Relaxed structures: P42/mnm IrO2(100) on Pna21 MgGeN2(010)

6 cells of IrO2(100) on 3 of MgGeN2(010), with [01-1] along [100]; the film is strained by +0.3% and +0.0% in the plane and −0.2% along its normal. The learned potential PET-MAD placed the film on the substrate, for up to three pairs of terminations. DFT then relaxed up to 6 Å on each side of the interface, with the rest of the substrate held and the rest of the film rigid, and the same atoms of each slab alone.

The interface (36 Ge, 36 Ir, 36 Mg, 72 N and 72 O atoms), relaxed in r2SCAN+rVV10:
252
Lattice="0 5.4905 0 -15.4853 0 0 0 0 46.08" pbc="T T F"
N -14.822 3.072 6.777
N -9.66 3.072 6.777
N -4.499 3.072 6.777
Mg -10.384 4.936 6.927
Mg -5.223 4.936 6.927
Mg -0.061 4.936 6.927
N -12.392 4.948 7.061
N -7.23 4.948 7.061
N -2.068 4.948 7.061
Ge -13.157 3.316 7.194
Ge -7.996 3.316 7.194
Ge -2.834 3.316 7.194
N -12.4 2.194 8.431
N -7.238 2.194 8.431
N -2.076 2.194 8.431
Ge -12.953 0.418 8.546
Ge -7.791 0.418 8.546
Ge -2.629 0.418 8.546
Mg -10.339 2.266 8.525
Mg -5.177 2.266 8.525
Mg -0.015 2.266 8.525
N -14.804 0.328 8.665
N -9.643 0.328 8.665
N -4.481 0.328 8.665
N -12.224 5.176 10.085
N -7.062 5.176 10.085
N -1.9 5.176 10.085
Mg -12.904 3.223 10.226
Mg -7.742 3.223 10.226
Mg -2.58 3.223 10.226
Ge -10.366 5.089 10.211
Ge -5.204 5.089 10.211
Ge -0.042 5.089 10.211
N -15.007 3.295 10.321
N -9.845 3.295 10.321
N -4.683 3.295 10.321
N -14.997 0.55 11.73
N -9.835 0.55 11.73
N -4.673 0.55 11.73
Ge -10.364 2.34 11.845
Ge -5.202 2.34 11.845
Ge -0.04 2.34 11.845
Mg -12.905 0.467 11.863
Mg -7.743 0.467 11.863
Mg -2.581 0.467 11.863
N -12.223 2.415 11.968
N -7.061 2.415 11.968
N -1.899 2.415 11.968
N -14.804 3.075 13.382
N -9.642 3.075 13.382
N -4.48 3.075 13.382
Ge -12.945 3.15 13.505
Ge -7.783 3.15 13.505
Ge -2.621 3.15 13.505
Mg -10.324 5.024 13.488
Mg -5.162 5.024 13.488
Mg 0 5.024 13.488
N -12.416 4.941 13.621
N -7.254 4.941 13.621
N -2.093 4.941 13.621
N -12.416 2.195 15.026
N -7.254 2.195 15.026
N -2.093 2.195 15.026
Ge -12.945 0.405 15.142
Ge -7.783 0.405 15.142
Ge -2.621 0.405 15.142
Mg -10.324 2.278 15.16
Mg -5.162 2.278 15.16
Mg 0 2.278 15.16
N -14.804 0.33 15.265
N -9.642 0.33 15.265
N -4.48 0.33 15.265
N -12.223 5.161 16.679
N -7.061 5.161 16.679
N -1.899 5.161 16.679
Mg -12.905 3.212 16.784
Mg -7.743 3.212 16.784
Mg -2.581 3.212 16.784
Ge -10.364 5.086 16.802
Ge -5.202 5.086 16.802
Ge -0.04 5.086 16.802
N -14.997 3.295 16.917
N -9.835 3.295 16.917
N -4.673 3.295 16.917
N -14.997 0.55 18.323
N -9.835 0.55 18.323
N -4.673 0.55 18.323
Ge -10.364 2.34 18.439
Ge -5.202 2.34 18.439
Ge -0.04 2.34 18.439
Mg -12.905 0.467 18.456
Mg -7.743 0.467 18.456
Mg -2.581 0.467 18.456
N -12.223 2.415 18.561
N -7.061 2.415 18.561
N -1.899 2.415 18.561
N -14.804 3.075 19.975
N -9.642 3.075 19.975
N -4.48 3.075 19.975
Ge -12.945 3.15 20.098
Ge -7.783 3.15 20.098
Ge -2.621 3.15 20.098
Mg -10.324 5.024 20.081
Mg -5.162 5.024 20.081
Mg 0 5.024 20.081
N -7.216 4.919 20.161
N -2.08 4.939 20.214
N -12.455 4.983 20.216
N -7.29 2.172 21.649
N -12.374 2.314 21.639
N -9.588 0.293 21.678
Ge -7.747 0.342 21.684
Ge -12.966 0.541 21.689
N -2.138 2.208 21.662
Ge -2.593 0.382 21.751
Mg -5.186 2.131 21.758
Mg -10.228 2.292 21.77
Mg -0.037 2.382 21.787
N -14.816 0.45 21.893
N -4.433 0.138 21.968
N -7.01 5.016 23.186
N -12.249 5.406 23.235
Ge -10.434 0.087 23.286
N -1.803 5.155 23.265
Mg -12.845 3.443 23.394
Mg -2.644 3.221 23.485
N -14.915 3.44 23.527
Ge -5.226 4.753 23.462
Ge -15.442 5.232 23.48
N -4.785 2.91 23.611
Mg -7.85 3.068 23.587
N -9.916 1.778 23.825
N -9.479 4.29 24.108
Mg -8.237 0.263 24.697
Mg -2.59 0.474 24.895
Ge -5.286 1.748 25.047
N -4.554 0.003 25.051
N -14.832 0.807 25.085
Ge -15.454 2.595 25.082
Ge -10.341 3.064 25.1
Mg -12.767 0.434 25.286
N -1.789 2.62 25.267
N -12.084 3.929 25.339
N -7.036 1.701 25.516
O -6.793 4.395 26.244
O -14.678 3.7 26.332
O -9.329 0.473 26.408
O -4.279 2.415 26.357
O -1.791 0.235 26.548
O -12.053 1.805 26.535
Ir -15.38 0.064 27.041
Ir -4.983 4.167 27.02
Ir -7.503 0.495 27.107
Ir -2.402 2.096 27.094
Ir -12.756 3.636 27.089
Ir -10.168 2.034 27.231
O -0.568 1.824 27.844
O -3.137 3.81 27.84
O -13.493 5.381 27.777
O -5.694 0.295 27.863
O -8.348 2.058 27.947
O -10.994 3.648 27.972
O -5.706 2.976 28.517
O -10.951 0.877 28.65
O -3.142 1.058 28.611
O -13.549 2.7 28.592
O -0.595 4.597 28.595
O -8.312 4.731 28.552
Ir -12.787 1.024 29.33
Ir -4.963 1.254 29.343
Ir -15.354 2.907 29.342
Ir -7.537 3.085 29.348
Ir -2.421 4.829 29.342
Ir -10.164 4.77 29.37
O -14.581 1.266 30.156
O -6.773 1.422 30.177
O -9.339 3.169 30.198
O -1.669 3.162 30.166
O -11.978 4.915 30.182
O -4.226 5.063 30.174
O -9.369 0.423 30.746
O -11.992 2.199 30.746
O -1.652 0.416 30.779
O -4.204 2.298 30.771
O -14.567 4.043 30.759
O -6.762 4.147 30.754
Ir -15.336 0.205 31.589
Ir -7.571 0.252 31.581
Ir -10.165 2.044 31.577
Ir -2.421 2.062 31.595
Ir -12.759 3.853 31.589
Ir -4.991 3.915 31.591
O -13.538 0.013 32.438
O -5.795 0.013 32.438
O -8.376 1.843 32.438
O -0.634 1.843 32.438
O -10.957 3.673 32.438
O -3.215 3.673 32.438
O -10.958 0.929 32.968
O -3.215 0.929 32.968
O -13.539 2.76 32.968
O -5.796 2.76 32.968
O -8.377 4.59 32.968
O -0.634 4.59 32.968
Ir -12.746 1.145 33.819
Ir -5.004 1.145 33.819
Ir -15.327 2.975 33.819
Ir -7.584 2.975 33.819
Ir -10.165 4.805 33.819
Ir -2.423 4.805 33.819
O -14.532 1.36 34.685
O -6.789 1.36 34.685
O -9.37 3.19 34.685
O -1.628 3.19 34.685
O -11.951 5.02 34.685
O -4.209 5.02 34.685
O -9.371 0.445 35.2
O -1.628 0.445 35.2
O -11.951 2.276 35.2
O -4.209 2.276 35.2
O -14.532 4.106 35.2
O -6.79 4.106 35.2
Ir -15.325 0.235 36.069
Ir -7.582 0.235 36.069
Ir -10.163 2.066 36.069
Ir -2.42 2.066 36.069
Ir -12.744 3.896 36.069
Ir -5.001 3.896 36.069
O -13.533 0.028 36.927
O -5.791 0.028 36.927
O -8.372 1.858 36.927
O -0.629 1.858 36.927
O -10.953 3.689 36.927
O -3.21 3.689 36.927
O -10.951 0.951 37.451
O -3.209 0.951 37.451
O -13.532 2.781 37.451
O -5.79 2.781 37.451
O -8.37 4.612 37.451
O -0.628 4.612 37.451
Ir -12.771 1.12 38.304
Ir -5.028 1.12 38.304
Ir -15.352 2.95 38.304
Ir -7.609 2.95 38.304
Ir -10.19 4.78 38.304
Ir -2.447 4.78 38.304
O -14.369 1.6 39.308
O -6.626 1.6 39.308
O -9.207 3.431 39.308
O -1.464 3.431 39.308
O -11.788 5.261 39.308
O -4.045 5.261 39.308

The strained slab of P42/mnm IrO2(100) alone (36 Ir and 72 O atoms), relaxed in r2SCAN+rVV10:
108
Lattice="0 5.4905 0 -15.4853 0 0 0 0 26.88" pbc="T T F"
O -9.29 0.581 6.935
O -1.547 0.581 6.935
O -11.871 2.411 6.936
O -4.128 2.411 6.936
O -14.452 4.241 6.936
O -6.709 4.241 6.935
Ir -15.346 0.224 7.855
Ir -7.604 0.224 7.855
Ir -10.184 2.054 7.855
Ir -2.442 2.054 7.855
Ir -12.765 3.885 7.855
Ir -5.023 3.885 7.855
O -13.517 0.07 8.671
O -5.774 0.07 8.67
O -8.355 1.9 8.67
O -0.612 1.9 8.671
O -10.936 3.73 8.67
O -3.193 3.73 8.67
O -10.932 0.991 9.271
O -3.189 0.991 9.272
O -13.512 2.821 9.271
O -5.77 2.821 9.271
O -8.351 4.651 9.271
O -0.608 4.651 9.271
Ir -12.747 1.165 10.082
Ir -5.004 1.165 10.082
Ir -15.328 2.995 10.082
Ir -7.585 2.995 10.082
Ir -10.166 4.826 10.081
Ir -2.423 4.825 10.081
O -14.538 1.373 10.934
O -6.796 1.373 10.934
O -9.377 3.203 10.934
O -1.634 3.203 10.934
O -11.957 5.033 10.934
O -4.215 5.033 10.934
O -9.371 0.464 11.478
O -1.629 0.465 11.478
O -11.952 2.295 11.478
O -4.21 2.295 11.478
O -14.533 4.125 11.478
O -6.79 4.125 11.478
Ir -15.326 0.251 12.328
Ir -7.584 0.251 12.328
Ir -10.164 2.081 12.328
Ir -2.422 2.081 12.328
Ir -12.745 3.911 12.328
Ir -5.003 3.911 12.328
O -13.538 0.038 13.178
O -5.796 0.038 13.178
O -8.377 1.868 13.178
O -0.634 1.868 13.178
O -10.957 3.698 13.178
O -3.215 3.698 13.178
O -10.958 0.955 13.707
O -3.215 0.955 13.707
O -13.539 2.785 13.707
O -5.796 2.785 13.707
O -8.377 4.615 13.707
O -0.634 4.615 13.707
Ir -12.746 1.17 14.558
Ir -5.004 1.17 14.558
Ir -15.327 3 14.558
Ir -7.585 3 14.558
Ir -10.166 4.83 14.558
Ir -2.423 4.83 14.558
O -14.532 1.385 15.425
O -6.79 1.385 15.425
O -9.371 3.215 15.425
O -1.628 3.215 15.425
O -11.952 5.045 15.425
O -4.209 5.045 15.425
O -9.371 0.471 15.939
O -1.628 0.471 15.939
O -11.952 2.301 15.939
O -4.209 2.301 15.939
O -14.533 4.131 15.939
O -6.79 4.131 15.939
Ir -15.325 0.261 16.808
Ir -7.582 0.261 16.808
Ir -10.163 2.091 16.808
Ir -2.42 2.091 16.808
Ir -12.744 3.921 16.808
Ir -5.001 3.921 16.808
O -13.534 0.053 17.667
O -5.791 0.053 17.667
O -8.372 1.884 17.667
O -0.629 1.884 17.667
O -10.953 3.714 17.667
O -3.21 3.714 17.667
O -10.952 0.977 18.19
O -3.209 0.977 18.19
O -13.533 2.807 18.19
O -5.79 2.807 18.19
O -8.371 4.637 18.19
O -0.628 4.637 18.19
Ir -12.771 1.145 19.044
Ir -5.028 1.145 19.044
Ir -15.352 2.975 19.044
Ir -7.609 2.975 19.044
Ir -10.19 4.806 19.044
Ir -2.448 4.806 19.044
O -14.369 1.625 20.048
O -6.626 1.625 20.048
O -9.207 3.456 20.048
O -1.464 3.456 20.048
O -11.788 5.286 20.048
O -4.045 5.286 20.048

The interface (36 Ge, 36 Ir, 36 Mg, 72 N and 72 O atoms), relaxed in r2SCAN+rVV10:
252
Lattice="0 5.4905 0 -15.4853 0 0 0 0 46.08" pbc="T T F"
N -12.403 2.248 6.758
N -7.241 2.248 6.758
N -2.08 2.248 6.758
Mg -10.402 2.253 6.917
Mg -5.24 2.253 6.917
Mg -0.079 2.253 6.917
N -14.778 0.36 7.033
N -9.616 0.36 7.033
N -4.454 0.36 7.033
Ge -13.025 0.684 7.194
Ge -7.863 0.684 7.194
Ge -2.702 0.684 7.194
N -12.2 5.142 8.438
N -7.038 5.142 8.438
N -1.877 5.142 8.438
Mg -12.915 3.246 8.486
Mg -7.753 3.246 8.486
Mg -2.591 3.246 8.486
Ge -10.344 5.087 8.543
Ge -5.182 5.087 8.543
Ge -0.021 5.087 8.543
N -15.01 3.3 8.652
N -9.848 3.3 8.652
N -4.686 3.3 8.652
N -14.998 0.559 10.069
N -9.836 0.559 10.069
N -4.675 0.559 10.069
Mg -12.899 0.473 10.239
Mg -7.737 0.473 10.239
Mg -2.575 0.473 10.239
Ge -10.37 2.349 10.181
Ge -5.209 2.349 10.181
Ge -0.047 2.349 10.181
N -12.226 2.425 10.301
N -7.064 2.425 10.301
N -1.902 2.425 10.301
N -14.804 3.075 11.718
N -9.642 3.075 11.718
N -4.48 3.075 11.718
Ge -12.945 3.15 11.841
Ge -7.783 3.15 11.841
Ge -2.621 3.15 11.841
Mg -10.324 5.024 11.823
Mg -5.162 5.024 11.823
Mg 0 5.024 11.823
N -12.416 4.941 11.956
N -7.254 4.941 11.956
N -2.093 4.941 11.956
N -12.416 2.195 13.362
N -7.254 2.195 13.362
N -2.093 2.195 13.362
Ge -12.945 0.405 13.477
Ge -7.783 0.405 13.477
Ge -2.621 0.405 13.477
Mg -10.324 2.278 13.495
Mg -5.162 2.278 13.495
Mg 0 2.278 13.495
N -14.804 0.33 13.6
N -9.642 0.33 13.6
N -4.48 0.33 13.6
N -12.223 5.161 15.014
N -7.061 5.161 15.014
N -1.899 5.161 15.014
Mg -12.905 3.212 15.12
Mg -7.743 3.212 15.12
Mg -2.581 3.212 15.12
Ge -10.364 5.086 15.137
Ge -5.202 5.086 15.137
Ge -0.04 5.086 15.137
N -14.997 3.295 15.253
N -9.835 3.295 15.253
N -4.673 3.295 15.253
N -14.997 0.55 16.659
N -9.835 0.55 16.659
N -4.673 0.55 16.659
Mg -12.905 0.467 16.792
Mg -7.743 0.467 16.792
Mg -2.581 0.467 16.792
Ge -10.364 2.34 16.774
Ge -5.202 2.34 16.774
Ge -0.04 2.34 16.774
N -12.223 2.415 16.897
N -7.061 2.415 16.897
N -1.899 2.415 16.897
N -14.804 3.075 18.311
N -9.642 3.075 18.311
N -4.48 3.075 18.311
Ge -12.945 3.15 18.434
Ge -7.783 3.15 18.434
Ge -2.621 3.15 18.434
Mg -10.324 5.024 18.416
Mg -5.162 5.024 18.416
Mg 0 5.024 18.416
N -12.416 4.941 18.549
N -7.254 4.941 18.549
N -2.093 4.941 18.549
N -12.416 2.195 19.955
N -7.254 2.195 19.955
N -2.093 2.195 19.955
Ge -12.945 0.405 20.071
Ge -7.783 0.405 20.071
Ge -2.621 0.405 20.071
Mg -10.324 2.278 20.088
Mg -5.162 2.278 20.088
Mg 0 2.278 20.088
N -14.803 0.308 20.17
N -9.638 0.306 20.205
N -4.479 0.37 20.204
N -12.21 5.079 21.583
N -1.919 5.165 21.609
Mg -12.925 3.151 21.676
Mg -2.618 3.229 21.72
Mg -7.664 3.303 21.7
Ge -10.352 5.032 21.736
Ge -0.065 4.98 21.654
N -7.052 5.283 21.652
N -15.011 3.203 21.794
Ge -5.192 5.263 21.807
N -9.754 3.254 21.902
N -4.692 3.464 21.902
N -14.993 0.374 23.142
N -9.832 0.441 23.281
N -4.665 0.824 23.309
Ge -0.075 2.141 23.259
N -12.123 2.209 23.317
Mg -12.931 0.321 23.396
Mg -2.587 0.51 23.437
Mg -7.762 0.69 23.393
Ge -10.293 2.234 23.392
N -1.914 2.46 23.491
Ge -5.165 2.64 23.497
N -7.032 2.629 23.555
N -14.708 2.643 24.725
Ge -12.945 2.885 24.761
Mg -15.205 4.656 24.835
Ge -7.83 3.542 24.9
N -4.439 3.666 24.96
Mg -10.556 4.857 24.997
N -9.633 2.963 25.056
Ge -2.528 3.209 25.11
N -1.792 4.966 25.099
N -7.259 5.362 25.129
Mg -5.182 0.127 25.227
N -12.587 4.657 25.192
O -12.244 2.148 26.304
O -1.848 0.062 26.437
O -9.641 0.207 26.385
O -4.524 1.593 26.43
O -7.205 3.374 26.57
O -14.793 4 26.684
Ir -10.293 1.95 26.995
Ir -5.224 3.387 26.995
Ir -2.645 1.819 27.067
Ir -7.803 5.374 27.07
Ir -12.92 3.892 27.169
Ir -0.022 0.152 27.353
O -8.483 1.623 27.832
O -11.047 3.636 27.81
O -5.946 5.175 27.791
O -0.826 1.83 27.901
O -3.422 3.441 27.862
O -13.643 0.075 27.952
O -11.066 0.877 28.544
O -3.413 0.663 28.591
O -5.962 2.525 28.603
O -8.52 4.443 28.634
O -0.86 4.428 28.604
O -13.638 2.741 28.654
Ir -5.235 0.828 29.314
Ir -7.798 2.71 29.336
Ir -2.683 4.527 29.345
Ir -10.347 4.637 29.329
Ir -12.883 1.053 29.385
Ir -0.024 2.812 29.374
O -7.034 1.06 30.149
O -14.719 1.171 30.203
O -1.848 2.919 30.182
O -9.604 2.959 30.163
O -4.468 4.704 30.168
O -12.149 4.854 30.178
O -1.868 0.175 30.743
O -4.458 1.976 30.75
O -9.592 0.215 30.778
O -12.129 2.098 30.791
O -7.034 3.825 30.77
O -14.733 3.897 30.777
Ir -0.048 0.017 31.588
Ir -2.639 1.816 31.581
Ir -10.361 1.853 31.601
Ir -5.226 3.636 31.588
Ir -12.938 3.7 31.596
Ir -7.796 5.487 31.59
O -8.584 1.626 32.441
O -0.841 1.626 32.441
O -11.164 3.456 32.441
O -3.422 3.456 32.441
O -13.745 5.286 32.441
O -6.003 5.286 32.441
O -11.165 0.712 32.971
O -3.422 0.712 32.971
O -13.746 2.543 32.971
O -6.003 2.543 32.971
O -8.584 4.373 32.971
O -0.842 4.373 32.971
Ir -12.953 0.928 33.822
Ir -5.211 0.928 33.822
Ir -7.792 2.758 33.822
Ir -0.049 2.758 33.822
Ir -10.372 4.588 33.822
Ir -2.63 4.588 33.822
O -14.739 1.143 34.688
O -6.997 1.143 34.688
O -9.578 2.973 34.688
O -1.835 2.973 34.688
O -12.158 4.803 34.688
O -4.416 4.803 34.688
O -9.578 0.228 35.203
O -1.835 0.228 35.203
O -12.159 2.058 35.203
O -4.416 2.058 35.203
O -14.74 3.889 35.203
O -6.997 3.889 35.203
Ir -7.789 0.018 36.072
Ir -0.046 0.018 36.072
Ir -10.37 1.849 36.072
Ir -2.627 1.849 36.072
Ir -12.951 3.679 36.072
Ir -5.208 3.679 36.072
O -8.579 1.641 36.931
O -0.836 1.641 36.931
O -11.16 3.471 36.931
O -3.417 3.471 36.931
O -13.741 5.302 36.931
O -5.998 5.302 36.931
O -11.159 0.734 37.454
O -3.416 0.734 37.454
O -13.739 2.564 37.454
O -5.997 2.564 37.454
O -8.578 4.395 37.454
O -0.835 4.395 37.454
Ir -12.978 0.903 38.307
Ir -5.235 0.903 38.307
Ir -7.816 2.733 38.307
Ir -0.074 2.733 38.307
Ir -10.397 4.563 38.307
Ir -2.655 4.563 38.307
O -14.576 1.383 39.312
O -6.833 1.383 39.312
O -9.414 3.213 39.312
O -1.671 3.213 39.312
O -11.995 5.044 39.312
O -4.252 5.044 39.312
